Relaxed structures from a DFT study of these cases:
- an N dangling bond (backed by two Si) with S in place of the N near the interface of SiO2 on Si3N4
- an N dangling bond (backed by two Si) near the interface of SiO2 on Si3N4

They can include metastable forms and reference structures, such as a clean host or a free molecule. Learned potentials proposed many of the starting structures, and made any amorphous part.

A periodic cell (H10N80O75SSi97, charge +2), relaxed in HSE06:
263
Lattice="11.3 0 0 0 11.3 0 0.0291 0.0511 25.4063" pbc="T T T"
Si 6.893 8.659 0.234
O 6.36 10.199 0.171
Si 3.232 9.769 0.298
O 10.526 10.604 0.314
O 9.046 5.875 0.373
N 1.851 6.515 0.35
N 10.751 7.892 0.414
Si 9.657 2.24 0.656
O 4.997 5.972 0.795
N 4.223 8.417 0.806
N 1.702 9.297 0.889
O 11.064 2.975 0.972
Si 6.124 4.854 1.05
Si 1.159 2.067 1.079
N 3.804 11.179 1.107
N 8.26 3.034 1.239
Si 3.491 3.867 1.328
Si 5.524 10.914 1.311
Si 10.049 6.647 1.38
N 6.292 1.045 1.712
O 2.57 2.58 1.694
N 5.115 3.545 1.737
N 9.311 0.867 1.849
N 6.647 7.998 1.826
Si 10.681 11.117 1.862
N 11.256 5.556 1.985
Si 1.574 6.177 1.964
Si 7.827 1.551 2.058
N 0.682 0.922 2.239
N 2.749 4.995 2.352
N 7.138 5.32 2.385
Si 5.049 8.429 2.371
Si 8.123 3.983 2.637
Si 1.334 9.206 2.58
Si 5.476 2.18 2.71
N 5.216 10.067 2.825
Si 7.428 6.969 2.938
N 9.186 7.142 2.874
H 10.298 9.062 2.903
N 11.01 9.784 2.862
Si 3.768 11.025 2.895
N 1.506 7.565 3.094
Si 11.032 4.665 3.419
N 7.159 2.606 3.453
H 3.642 6.888 3.458
N 2.391 10.211 3.525
N 9.517 3.91 3.604
N 4.324 1.29 3.655
N 0.896 3.453 3.744
N 4.423 7.484 3.68
Si 0.704 1.727 3.849
H 9.709 1.511 3.856
Si 2.406 4.261 3.855
N 10.457 1.346 4.507
Si 9.7 6.769 4.508
N 11.183 5.998 4.647
N 6.834 7.399 4.568
N 2.447 5.682 4.744
Si 1.368 6.927 4.732
N 1.952 1.156 4.921
N 3.44 3.529 5.01
Si 3.513 1.87 5.118
N 8.484 5.624 5.067
Si 1.892 10.724 5.111
S 7.277 2.655 5.193
Si 8.941 4.051 5.247
Si 5.256 7.202 5.15
N 0.328 10.416 5.695
Si 10.292 0.305 5.8
N 9.286 7.815 5.821
Si 7.808 6.888 5.9
Si 3.321 4.993 5.977
N 4.9 5.638 6.024
H 10.741 4.721 6.212
N 1.857 7.7 6.222
N 3.08 10.131 6.236
N 8.909 10.7 6.287
N 10.026 4.055 6.528
H 5.565 10.658 6.485
N 5.066 8.25 6.558
N 4.177 1.512 6.686
Si 3.356 8.507 6.803
Si 9.306 9.092 6.892
Si 4.27 11.105 6.994
N 10.718 0.843 7.348
N 2.288 5.167 7.377
Si 5.818 5.291 7.437
N 7.037 6.546 7.381
Si 0.355 10.625 7.402
N 6.098 3.518 7.702
Si 1.822 6.792 7.75
N 7.69 9.14 7.72
Si 7.975 10.857 7.771
Si 6.327 8.114 7.86
N 6.748 0.797 8.03
N 10.751 9.275 7.952
N 1.643 0.205 8.13
Si 7.284 2.407 8.139
Si 4.606 2.499 8.081
N 0.556 3.162 8.207
Si 10.216 3.748 8.172
N 3.168 7.678 8.33
Si 0.557 1.495 8.402
N 8.896 2.627 8.483
Si 1.93 4.063 8.622
N 4.173 10.81 8.719
N 4.922 5.522 8.847
N 3.227 3.061 8.878
N 0.571 6.941 8.935
N 8.882 11.088 9.2
Si 5.587 0.293 9.311
Si 0.219 8.589 9.31
Si 4.293 6.997 9.447
N 10.186 4.839 9.483
N 5.626 8.115 9.468
Si 2.558 10.95 9.453
Si 9.47 1.349 9.582
H 5.283 4.978 9.621
N 5.079 1.841 9.697
H 9.281 5.04 9.888
N 1.659 9.537 9.861
N 11.131 1.254 9.962
N 1.666 4.796 10.154
Si 0.211 5.716 10.177
N 6.451 10.605 10.326
Si 3.539 2.29 10.437
N 2.405 0.978 10.673
Si 8.04 11.138 10.696
N 8.458 1.542 10.939
N 10.88 8.667 10.891
Si 5.869 9.086 10.876
N 3.838 6.462 11.021
H 8.776 7.029 11.007
Si 2.892 5.002 11.349
Si 0.651 0.841 11.401
Si 1.151 9.188 11.47
N 3.651 3.467 11.703
N 11.131 6.224 11.806
Si 9.941 7.519 11.762
O 7.065 8.714 11.931
N 4.464 9.132 11.911
N 8.697 10.748 12.24
Si 3.745 7.602 12.321
N 0.945 10.656 12.271
N 2.014 7.979 12.373
Si 9.074 1.164 12.489
N 10.781 1.581 12.586
O 2.191 5.391 12.764
O 5.591 4.715 12.931
Si 1.115 6.592 12.921
Si 7.438 9.912 13.021
N 6.085 11.032 13.021
Si 4.513 3.519 13.264
N 9.583 8.14 13.31
Si 4.611 10.211 13.318
H 10.179 8.93 13.533
O 3.262 11.094 13.493
O 8.009 1.647 13.63
O 5.378 2.205 13.558
N 4.639 7.024 13.743
Si 1.706 10.725 13.799
Si 6.489 1.124 13.943
Si 5.997 5.936 13.92
O 7.438 6.731 13.888
Si 0.108 1.869 14.14
O 1.167 3.075 14.201
O 0.806 6.873 14.493
Si 8.396 7.912 14.529
O 0.93 0.555 14.604
O 3.579 3.72 14.605
O 1.513 9.397 14.655
N 7.561 9.419 14.659
N 4.843 9.52 14.892
O 10.23 2.119 15.186
Si 4.506 7.893 15.239
O 6.182 5.138 15.324
Si 2.228 3.282 15.428
O 6.386 0.511 15.451
Si 1.517 7.998 15.451
Si 6.274 10.173 15.638
O 3.035 7.594 15.807
O 9.115 7.738 15.954
O 2.409 1.868 16.247
O 5.629 7.382 16.312
O 1.526 4.367 16.451
Si 6.324 5.953 16.714
Si 10.232 1.97 16.793
O 10.504 5.791 16.845
O 0.822 8.233 16.875
O 8.742 1.537 17.159
Si 9.293 6.778 17.242
O 6.135 9.959 17.243
O 0.082 0.951 17.263
O 7.816 6.09 17.327
Si 1.687 0.89 17.381
Si 0.208 4.655 17.399
O 10.579 3.355 17.504
O 1.971 10.57 17.476
O 5.458 5.127 17.752
Si 1.225 9.248 18.091
O 4.673 2.795 18.397
Si 7.964 1.788 18.54
O 7.268 3.248 18.578
Si 5.828 10.77 18.622
O 6.837 0.693 18.706
O 2.258 1.566 18.738
Si 5.797 3.908 18.741
O 9.648 7.511 18.657
O 11.1 9.69 18.725
O 4.376 0.161 18.772
O 0.598 5.065 18.898
Si 3.821 1.639 19.145
O 2.109 8.401 19.183
Si 9.979 8.846 19.533
O 9.043 1.516 19.704
O 8.57 9.588 19.771
O 6.038 9.837 19.936
O 5.752 4.625 20.183
O 3.86 6.579 20.227
Si 0.749 4.975 20.496
Si 2.52 7.479 20.468
O 3.914 2.1 20.69
O 1.841 3.813 20.758
Si 7.378 9.855 20.845
O 1.33 6.445 20.911
O 10.611 8.755 21.043
Si 4.856 5.615 21.086
Si 8.97 0.999 21.229
O 10.663 4.56 21.295
Si 3.146 3.247 21.52
O 7.674 11.332 21.495
O 10.246 0.079 21.596
O 2.885 8.473 21.714
O 8.975 2.408 22.038
O 4.005 4.548 21.971
O 5.817 6.522 22
O 7.282 8.724 22.007
Si 10.846 9.974 22.108
Si 10.047 3.558 22.443
O 1.121 10.285 22.362
O 2.678 2.482 22.846
Si 6.829 7.421 22.862
Si 2.2 9.238 22.944
O 11.286 2.705 23.02
O 8.117 6.525 23.298
O 10.14 9.484 23.482
Si 1.412 2.964 23.681
O 9.325 4.322 23.692
O 1.463 4.64 23.784
O 1.3 8.178 23.793
O 3.7 6.574 24
O 3.223 9.865 24.062
Si 8.356 5.383 24.42
N 6.132 7.825 24.39
Si 2.569 5.53 24.573
H 9.584 1.771 24.708
O 1.494 1.926 24.934
O 6.938 4.795 25.02
Si 4.72 7.212 25.116
Si 9.981 9.283 25.059
O 3.395 4.271 25.192
Si 1.11 8.021 25.375
O 8.472 8.902 25.379

A periodic cell (H10N80O75SSi97, charge +1, net moment 1 μB), relaxed in HSE06:
263
Lattice="11.3 0 0 0 11.3 0 0.0291 0.0511 25.4063" pbc="T T T"
Si 6.886 8.659 0.241
O 6.343 10.191 0.162
N 1.843 6.515 0.348
Si 3.233 9.763 0.305
O 10.504 10.613 0.321
O 9.042 5.898 0.363
N 10.744 7.896 0.424
Si 9.656 2.273 0.689
O 5.009 5.959 0.791
N 4.218 8.407 0.811
N 1.697 9.297 0.884
O 11.087 2.983 0.968
Si 1.17 2.062 1.063
Si 6.139 4.838 1.063
N 3.8 11.175 1.102
N 8.286 3.092 1.273
Si 3.502 3.864 1.322
Si 5.524 10.927 1.306
Si 10.042 6.644 1.39
N 6.288 1.054 1.686
O 2.58 2.575 1.674
N 5.117 3.541 1.732
N 6.644 8.001 1.832
N 9.3 0.899 1.856
Si 10.661 11.138 1.871
N 11.254 5.552 1.978
Si 1.573 6.175 1.964
Si 7.806 1.6 2.07
N 0.7 0.91 2.211
N 2.751 4.993 2.343
N 7.136 5.325 2.398
Si 5.046 8.437 2.377
Si 1.328 9.212 2.578
Si 5.505 2.187 2.738
Si 8.089 3.968 2.737
N 5.217 10.075 2.819
Si 7.415 6.962 2.944
N 9.174 7.129 2.887
H 10.293 9.072 2.925
N 11.005 9.79 2.853
Si 3.769 11.037 2.895
N 1.503 7.566 3.089
N 7.115 2.621 3.42
Si 11.043 4.647 3.408
H 3.639 6.903 3.467
N 2.396 10.206 3.519
N 9.545 3.892 3.641
N 4.323 1.289 3.653
N 0.913 3.438 3.727
N 4.423 7.496 3.687
Si 0.742 1.705 3.828
Si 2.416 4.253 3.847
H 9.752 1.595 3.883
N 10.511 1.281 4.459
Si 9.677 6.729 4.514
N 11.178 5.995 4.631
N 6.837 7.378 4.58
N 2.434 5.674 4.736
Si 1.362 6.925 4.729
N 1.971 1.143 4.918
N 3.445 3.527 5.007
Si 3.529 1.865 5.127
N 8.442 5.551 5.076
Si 1.901 10.714 5.111
Si 5.252 7.201 5.16
Si 9.09 4.047 5.326
S 7.903 2.29 5.59
N 0.337 10.389 5.683
Si 10.295 0.279 5.777
N 9.278 7.752 5.848
Si 7.794 6.835 5.915
Si 3.311 4.989 5.974
N 4.879 5.651 6.022
N 1.858 7.689 6.222
N 3.078 10.127 6.244
H 10.872 4.882 6.323
N 8.922 10.653 6.28
H 5.55 10.653 6.448
N 10.162 4.205 6.595
N 5.067 8.253 6.564
N 4.176 1.516 6.7
Si 3.357 8.507 6.808
Si 9.303 9.056 6.9
Si 4.274 11.11 6.992
N 10.728 0.831 7.316
N 2.274 5.158 7.375
Si 5.79 5.264 7.44
N 7.015 6.524 7.391
Si 0.354 10.613 7.388
Si 7.367 2.413 7.687
N 6.047 3.524 7.679
N 7.697 9.121 7.734
Si 1.823 6.783 7.751
Si 7.971 10.847 7.762
Si 6.327 8.103 7.861
N 6.757 0.804 7.98
N 10.755 9.261 7.952
N 1.631 0.19 8.139
Si 4.637 2.52 8.108
Si 10.238 3.756 8.213
N 0.571 3.141 8.25
N 3.163 7.676 8.333
Si 0.536 1.475 8.407
N 8.899 2.663 8.458
Si 1.938 4.053 8.632
N 4.189 10.812 8.716
N 3.239 3.07 8.891
N 4.9 5.526 8.851
N 0.572 6.934 8.941
N 8.873 11.117 9.189
Si 5.619 0.324 9.282
Si 0.229 8.585 9.309
Si 2.57 10.948 9.447
N 10.199 4.827 9.543
Si 4.291 6.998 9.45
N 5.623 8.116 9.47
Si 9.415 1.405 9.569
H 5.262 4.965 9.613
N 5.064 1.832 9.717
N 1.671 9.53 9.867
N 11.087 1.247 9.958
H 9.302 4.949 9.992
N 1.679 4.806 10.163
Si 0.221 5.717 10.195
N 6.457 10.614 10.313
Si 3.537 2.282 10.434
N 2.386 0.978 10.67
Si 8.04 11.155 10.682
N 10.886 8.665 10.892
Si 5.868 9.102 10.862
N 8.439 1.557 10.951
N 3.843 6.47 11.031
H 8.782 7.027 11.024
Si 0.634 0.843 11.378
Si 2.901 5.005 11.353
Si 1.154 9.193 11.47
N 3.648 3.465 11.712
N 11.143 6.232 11.826
Si 9.951 7.522 11.767
O 7.055 8.723 11.93
N 4.466 9.144 11.911
N 8.697 10.753 12.232
Si 3.749 7.614 12.321
N 0.932 10.661 12.271
N 2.021 7.994 12.39
Si 9.071 1.169 12.481
N 10.777 1.587 12.584
O 2.205 5.402 12.774
O 5.592 4.725 12.936
Si 1.128 6.601 12.93
Si 7.436 9.925 13.008
N 6.083 11.045 13.023
Si 4.514 3.524 13.259
N 9.592 8.15 13.315
Si 4.609 10.222 13.312
H 10.173 8.956 13.521
O 3.258 11.1 13.495
O 8.019 1.645 13.643
O 5.386 2.221 13.575
N 4.644 7.037 13.749
Si 1.698 10.735 13.791
Si 6.495 1.134 13.943
Si 5.999 5.948 13.918
O 7.443 6.741 13.893
Si 0.108 1.878 14.129
O 1.167 3.085 14.197
O 0.817 6.88 14.505
Si 8.399 7.928 14.524
O 0.931 0.568 14.604
O 3.583 3.729 14.609
O 1.506 9.415 14.666
N 7.563 9.432 14.651
N 4.845 9.535 14.892
O 10.238 2.137 15.187
Si 4.51 7.908 15.239
O 6.187 5.152 15.326
Si 2.229 3.291 15.42
O 6.39 0.522 15.454
Si 1.521 8.013 15.452
Si 6.278 10.185 15.629
O 3.039 7.616 15.815
O 9.11 7.755 15.958
O 2.41 1.88 16.246
O 5.628 7.395 16.32
O 1.525 4.375 16.448
Si 6.326 5.968 16.713
Si 10.237 1.984 16.79
O 10.5 5.801 16.84
O 0.824 8.242 16.88
O 8.748 1.549 17.16
Si 9.294 6.792 17.24
O 6.145 9.967 17.239
O 0.084 0.964 17.267
O 7.817 6.103 17.332
Si 1.689 0.901 17.376
Si 0.208 4.668 17.394
O 10.58 3.367 17.508
O 1.97 10.581 17.479
O 5.465 5.135 17.752
Si 1.225 9.257 18.093
O 4.683 2.802 18.39
Si 7.972 1.795 18.542
O 7.276 3.256 18.585
Si 5.835 10.777 18.616
O 6.841 0.702 18.705
O 2.266 1.575 18.734
Si 5.804 3.917 18.74
O 9.653 7.52 18.657
O 11.101 9.699 18.73
O 4.383 0.17 18.765
O 0.598 5.084 18.891
Si 3.829 1.648 19.138
O 2.11 8.412 19.186
Si 9.981 8.853 19.539
O 9.05 1.515 19.705
O 8.57 9.593 19.773
O 6.041 9.846 19.932
O 5.755 4.635 20.18
O 3.858 6.587 20.22
Si 0.749 4.983 20.489
Si 2.52 7.487 20.47
O 3.921 2.112 20.682
O 1.847 3.823 20.738
Si 7.378 9.86 20.849
O 1.329 6.452 20.908
O 10.61 8.76 21.048
Si 4.856 5.626 21.083
Si 8.974 1.004 21.233
O 10.663 4.565 21.282
Si 3.146 3.257 21.511
O 7.673 11.339 21.494
O 10.245 0.08 21.603
O 2.883 8.475 21.716
O 8.975 2.418 22.031
O 4.005 4.557 21.963
O 5.813 6.538 21.992
O 7.277 8.73 22.009
Si 10.845 9.976 22.121
Si 10.049 3.568 22.441
O 1.121 10.284 22.364
O 2.675 2.487 22.829
Si 6.825 7.426 22.869
O 11.291 2.713 23.002
Si 2.197 9.234 22.953
O 8.11 6.523 23.289
O 10.14 9.485 23.491
Si 1.414 2.971 23.674
O 9.33 4.34 23.681
O 1.465 4.647 23.767
O 1.292 8.176 23.793
O 3.7 6.575 24.002
O 3.224 9.858 24.063
Si 8.353 5.387 24.423
N 6.129 7.823 24.393
Si 2.566 5.533 24.575
H 9.571 1.819 24.732
O 1.497 1.925 24.914
O 6.94 4.793 25.016
Si 4.721 7.203 25.127
Si 9.974 9.289 25.073
O 3.387 4.27 25.184
Si 1.101 8.021 25.379
O 8.463 8.902 25.37

A periodic cell (H10N80O75SSi97), relaxed in HSE06:
263
Lattice="11.3 0 0 0 11.3 0 0.0291 0.0511 25.4063" pbc="T T T"
O 6.296 10.146 0.11
Si 6.871 8.633 0.232
O 9.028 5.91 0.346
N 1.809 6.498 0.342
Si 3.216 9.745 0.302
O 10.515 10.592 0.305
N 10.724 7.884 0.425
Si 9.707 2.277 0.638
O 4.983 5.947 0.779
N 4.199 8.389 0.806
O 11.14 2.988 0.935
N 1.682 9.282 0.877
Si 1.19 2.04 1.048
Si 6.122 4.832 1.052
N 3.775 11.161 1.079
N 8.362 3.135 1.167
Si 3.488 3.863 1.311
Si 5.508 10.923 1.251
Si 10.021 6.632 1.398
N 6.268 1.059 1.53
O 2.587 2.561 1.669
N 5.096 3.544 1.687
N 9.294 0.913 1.777
N 6.634 7.982 1.823
Si 7.786 1.64 1.938
Si 10.638 11.15 1.857
N 11.228 5.54 1.99
Si 1.545 6.162 1.964
N 0.701 0.898 2.194
N 2.727 4.984 2.334
N 7.136 5.307 2.375
Si 5.043 8.439 2.369
Si 1.315 9.215 2.574
Si 5.546 2.178 2.661
Si 8.077 3.915 2.688
N 10.993 9.797 2.84
N 5.22 10.082 2.78
Si 7.404 6.934 2.937
N 9.161 7.121 2.889
H 10.281 9.082 2.932
Si 3.771 11.044 2.874
N 1.487 7.563 3.083
N 7.111 2.592 3.24
Si 11.009 4.633 3.426
H 3.603 6.951 3.473
N 2.4 10.2 3.511
N 4.341 1.292 3.61
N 0.896 3.433 3.728
N 9.511 3.881 3.659
N 4.415 7.507 3.686
Si 0.737 1.698 3.813
Si 2.399 4.248 3.842
H 9.747 1.77 3.982
N 10.498 1.267 4.424
Si 9.662 6.72 4.522
N 11.169 5.996 4.639
N 6.826 7.369 4.572
N 2.427 5.673 4.731
Si 1.35 6.921 4.724
N 1.988 1.149 4.891
N 3.44 3.529 4.993
Si 3.558 1.866 5.093
N 8.442 5.555 5.092
Si 1.9 10.727 5.1
Si 5.246 7.199 5.156
Si 9.026 4.015 5.359
S 7.858 2.304 5.696
N 0.329 10.427 5.674
Si 10.264 0.32 5.778
N 9.263 7.767 5.846
Si 7.785 6.837 5.915
Si 3.312 4.985 5.962
N 4.876 5.652 6.027
N 1.861 7.696 6.213
N 3.075 10.144 6.245
H 10.808 4.929 6.339
N 8.918 10.664 6.297
H 5.556 10.661 6.469
N 10.128 4.225 6.616
N 5.065 8.261 6.558
N 4.183 1.532 6.693
Si 3.356 8.522 6.798
Si 9.293 9.069 6.899
Si 4.276 11.13 6.992
N 10.716 0.854 7.321
N 2.28 5.164 7.373
Si 5.789 5.266 7.448
N 7.006 6.539 7.395
Si 0.343 10.64 7.376
Si 7.419 2.441 7.718
N 6.061 3.542 7.74
Si 1.831 6.79 7.74
N 7.697 9.139 7.756
Si 7.977 10.87 7.78
Si 6.326 8.118 7.858
N 10.758 9.278 7.948
N 6.768 0.823 8.021
Si 4.659 2.529 8.113
N 1.616 0.206 8.15
Si 10.232 3.779 8.231
N 0.569 3.158 8.267
N 3.161 7.694 8.328
Si 0.518 1.493 8.415
N 8.915 2.707 8.57
Si 1.945 4.06 8.63
N 4.187 10.829 8.721
N 3.245 3.073 8.893
N 4.888 5.544 8.853
N 0.586 6.949 8.938
N 8.88 11.139 9.216
Si 5.625 0.336 9.293
Si 0.233 8.599 9.3
Si 4.285 7.015 9.445
Si 2.569 10.962 9.444
N 10.204 4.879 9.548
N 5.615 8.132 9.472
Si 9.411 1.435 9.621
H 5.252 4.982 9.612
N 5.063 1.836 9.739
N 1.675 9.541 9.873
N 11.088 1.264 9.982
H 9.356 4.853 10.093
N 1.691 4.822 10.163
Si 0.234 5.739 10.19
N 6.452 10.622 10.339
Si 3.536 2.286 10.433
N 2.388 0.982 10.685
Si 8.039 11.156 10.699
N 10.89 8.669 10.889
Si 5.862 9.108 10.864
N 8.428 1.551 11.005
N 3.846 6.482 11.034
H 8.781 7.032 11.037
Si 0.642 0.843 11.385
Si 2.909 5.013 11.351
Si 1.157 9.197 11.469
N 3.649 3.469 11.72
N 11.151 6.239 11.83
Si 9.957 7.526 11.765
O 7.039 8.715 11.945
N 4.461 9.15 11.922
Si 3.748 7.619 12.322
N 0.934 10.659 12.283
N 8.696 10.733 12.252
N 2.022 8 12.4
Si 9.072 1.144 12.514
N 10.775 1.573 12.607
O 2.214 5.408 12.778
O 5.599 4.723 12.935
Si 1.132 6.603 12.93
Si 7.426 9.917 13.015
N 6.079 11.042 13.046
Si 4.519 3.523 13.257
N 9.6 8.148 13.32
Si 4.603 10.221 13.321
H 10.167 8.965 13.519
O 3.255 11.103 13.519
O 5.4 2.226 13.591
O 8.03 1.615 13.692
N 4.647 7.034 13.752
Si 1.695 10.729 13.801
Si 6.003 5.947 13.914
O 7.449 6.735 13.896
Si 6.495 1.127 13.966
Si 0.114 1.87 14.14
O 1.187 3.066 14.191
O 0.819 6.872 14.509
Si 8.404 7.925 14.523
O 0.923 0.553 14.628
O 3.594 3.726 14.617
O 1.51 9.409 14.679
N 7.558 9.422 14.661
N 4.837 9.527 14.902
O 10.258 2.161 15.206
Si 4.508 7.898 15.243
O 6.193 5.148 15.322
Si 2.238 3.282 15.419
O 6.375 0.513 15.477
Si 1.522 8.004 15.455
Si 6.272 10.173 15.636
O 3.039 7.603 15.822
O 9.11 7.747 15.961
O 2.416 1.871 16.25
O 5.625 7.385 16.326
O 1.52 4.359 16.446
Si 6.326 5.958 16.71
Si 10.243 1.983 16.804
O 10.492 5.782 16.834
O 0.821 8.228 16.882
O 8.752 1.544 17.159
Si 9.292 6.78 17.239
O 6.144 9.947 17.246
O 0.086 0.957 17.276
O 7.815 6.092 17.335
Si 1.691 0.89 17.376
Si 0.209 4.66 17.398
O 10.584 3.358 17.541
O 1.966 10.569 17.481
O 5.463 5.118 17.741
Si 1.219 9.246 18.095
O 4.685 2.786 18.378
Si 7.972 1.781 18.542
O 7.275 3.242 18.584
Si 5.835 10.763 18.619
O 6.84 0.69 18.698
O 2.268 1.561 18.735
Si 5.802 3.904 18.734
O 9.653 7.505 18.656
O 11.092 9.688 18.726
O 4.383 0.157 18.765
O 0.604 5.096 18.886
Si 3.831 1.637 19.135
O 2.103 8.403 19.187
Si 9.976 8.84 19.539
O 9.049 1.497 19.702
O 8.562 9.576 19.77
O 6.038 9.837 19.937
O 5.749 4.626 20.17
O 3.85 6.576 20.207
Si 0.75 4.973 20.486
Si 2.514 7.476 20.472
O 3.929 2.109 20.674
O 1.853 3.815 20.712
O 1.326 6.441 20.911
Si 7.375 9.845 20.855
O 10.605 8.743 21.044
Si 4.852 5.62 21.073
Si 8.975 0.99 21.235
O 10.663 4.549 21.269
Si 3.145 3.251 21.502
O 7.672 11.328 21.49
O 10.242 0.06 21.595
O 2.877 8.461 21.715
O 8.978 2.407 22.022
O 4.003 4.551 21.951
O 5.81 6.535 21.969
O 7.274 8.716 22.009
Si 10.838 9.956 22.125
Si 10.052 3.558 22.441
O 1.115 10.264 22.355
O 2.674 2.48 22.812
Si 6.821 7.406 22.87
O 11.3 2.7 22.98
Si 2.186 9.214 22.957
O 8.107 6.501 23.27
O 10.125 9.464 23.485
Si 1.417 2.96 23.672
O 9.331 4.336 23.668
O 1.451 4.64 23.735
O 1.272 8.161 23.79
O 3.673 6.568 23.994
O 3.214 9.838 24.056
Si 8.342 5.372 24.423
N 6.116 7.789 24.384
Si 2.536 5.529 24.569
H 9.672 1.812 24.682
O 1.519 1.897 24.893
O 6.914 4.804 24.99
Si 4.701 7.189 25.121
Si 9.961 9.277 25.076
O 3.342 4.259 25.171
Si 1.079 8.01 25.382
O 8.444 8.9 25.354
